Relaxed structures: Bi2Si2O7

In Bi2Si2O7, every Si atom was replaced by Ge or Sn. Each began in the structure of Bi2Si2O7, and the atoms and the lattice relaxed within its symmetry.

Bi2Si2O7 (C2/m), relaxed in r2SCAN+D3(BJ)-ATM:
{"group": "C2/m", "cell": {"a": 7.087, "b": 9.201, "c": 4.707, "beta": 99.81}, "sites": [["Bi", "4g", 0, 0.3045, 0], ["O", "2c", 0, 0, 0.5], ["O", "4i", 0.1313, 0.5, 0.2623], ["O", "8j", 0.2483, 0.3536, 0.7469], ["Si", "4i", 0.2192, 0, 0.4305]]}

Bi2Ge2O7 (C2/m), relaxed in r2SCAN+D3(BJ)-ATM:
{"group": "C2/m", "cell": {"a": 7.323, "b": 8.959, "c": 4.937, "beta": 99.09}, "sites": [["Bi", "4g", 0, 0.296, 0], ["Ge", "4i", 0.2311, 0, 0.4376], ["O", "2c", 0, 0, 0.5], ["O", "4i", 0.1193, 0.5, 0.2447], ["O", "8j", 0.2358, 0.3391, 0.7468]]}

Bi2Sn2O7 (C2/m), relaxed in PBEsol:
{"group": "C2/m", "cell": {"a": 6.836, "b": 10.048, "c": 5.669, "beta": 101.83}, "sites": [["Bi", "4g", 0, 0.3097, 0], ["O", "2c", 0, 0, 0.5], ["O", "4i", 0.0546, 0.5, 0.2874], ["O", "8j", 0.2276, 0.1671, 0.1993], ["Sn", "4i", 0.2472, 0.5, 0.6091]]}

Bi2Sn2O7 (C2/m), relaxed in r2SCAN:
{"group": "C2/m", "cell": {"a": 6.815, "b": 10.055, "c": 5.696, "beta": 102.06}, "sites": [["Bi", "4g", 0, 0.3096, 0], ["O", "2c", 0, 0, 0.5], ["O", "4i", 0.0546, 0.5, 0.2907], ["O", "8j", 0.2251, 0.1661, 0.1983], ["Sn", "4i", 0.2474, 0.5, 0.6096]]}

Bi2Sn2O7 (C2/m), relaxed in r2SCAN+D3(BJ)-ATM:
{"group": "C2/m", "cell": {"a": 6.818, "b": 10.035, "c": 5.666, "beta": 102.04}, "sites": [["Bi", "4g", 0, 0.3095, 0], ["O", "2c", 0, 0, 0.5], ["O", "4i", 0.0545, 0.5, 0.2893], ["O", "8j", 0.2261, 0.1667, 0.1998], ["Sn", "4i", 0.2474, 0.5, 0.6089]]}

Bi2Ge2O7 (C2/m), held on the lattice of Bi2Si2O7, relaxed in HSE06:
{"group": "C2/m", "cell": {"a": 7.068, "b": 9.353, "c": 4.712, "beta": 100.29}, "sites": [["Bi", "4g", 0, 0.3008, 0], ["Ge", "4i", 0.2311, 0, 0.4259], ["O", "2c", 0, 0, 0.5], ["O", "4i", 0.1113, 0.5, 0.2457], ["O", "8j", 0.2409, 0.3425, 0.7517]]}

Bi2Ge2O7 (C2/m), held on the lattice of Bi2Si2O7, relaxed in PBEsol:
{"group": "C2/m", "cell": {"a": 7.084, "b": 9.272, "c": 4.729, "beta": 100.13}, "sites": [["Bi", "4g", 0, 0.2967, 0], ["Ge", "4i", 0.2333, 0, 0.4285], ["O", "2c", 0, 0, 0.5], ["O", "4i", 0.109, 0.5, 0.2434], ["O", "8j", 0.2395, 0.3392, 0.748]]}

Bi2Ge2O7 (C2/m), held on the lattice of Bi2Si2O7, relaxed in r2SCAN:
{"group": "C2/m", "cell": {"a": 7.094, "b": 9.271, "c": 4.714, "beta": 99.98}, "sites": [["Bi", "4g", 0, 0.297, 0], ["Ge", "4i", 0.2325, 0, 0.4306], ["O", "2c", 0, 0, 0.5], ["O", "4i", 0.1128, 0.5, 0.2405], ["O", "8j", 0.2375, 0.3406, 0.7456]]}

Bi2Ge2O7 (C2/m), held on the lattice of Bi2Si2O7, relaxed in r2SCAN+D3(BJ)-ATM:
{"group": "C2/m", "cell": {"a": 7.087, "b": 9.201, "c": 4.707, "beta": 99.81}, "sites": [["Bi", "4g", 0, 0.2952, 0], ["Ge", "4i", 0.2335, 0, 0.4328], ["O", "2c", 0, 0, 0.5], ["O", "4i", 0.1136, 0.5, 0.2375], ["O", "8j", 0.2356, 0.3394, 0.7429]]}
